Relaxed crystal structures

CuFe2S4 (R3m), relaxed in r2SCAN:
{"group": "R3m", "cell": {"a": 6.756, "c": 16.518}, "sites": [["Cu", "3a", 0, 0, 0], ["Cu", "3a", 0, 0, 0.2498], ["Fe", "3a", 0, 0, 0.6143], ["Fe", "9b", 0.166, 0.834, 0.4578], ["S", "3a", 0, 0, 0.3841], ["S", "3a", 0, 0, 0.8642], ["S", "9b", 0.15, 0.85, 0.7078], ["S", "9b", 0.1768, 0.8232, 0.2009]]}

CuV2Se4 (Fd-3m), relaxed in r2SCAN:
{"group": "Fd-3m", "origin": 2, "cell": {"a": 10.398}, "sites": [["Cu", "8a", 0.125, 0.125, 0.125], ["V", "16d", 0.5, 0.5, 0.5], ["Se", "32e", 0.2555, 0.2555, 0.2555]]}

CuTi2Te4 (Fd-3m), relaxed in r2SCAN:
{"group": "Fd-3m", "origin": 2, "cell": {"a": 11.365}, "sites": [["Cu", "8a", 0.125, 0.125, 0.125], ["Ti", "16d", 0.5, 0.5, 0.5], ["Te", "32e", 0.2535, 0.2535, 0.2535]]}

CuV2S4 (F-43m), relaxed in PBEsol:
{"group": "F-43m", "cell": {"a": 9.629}, "sites": [["Cu", "4a", 0, 0, 0], ["Cu", "4c", 0.25, 0.25, 0.25], ["V", "16e", 0.6126, 0.6126, 0.6126], ["S", "16e", 0.3776, 0.3776, 0.3776], ["S", "16e", 0.8661, 0.8661, 0.8661]]}

CuNi2S4 (Fd-3m), relaxed in r2SCAN:
{"group": "Fd-3m", "origin": 2, "cell": {"a": 9.545}, "sites": [["Cu", "8a", 0.125, 0.125, 0.125], ["Ni", "16d", 0.5, 0.5, 0.5], ["S", "32e", 0.2609, 0.2609, 0.2609]]}
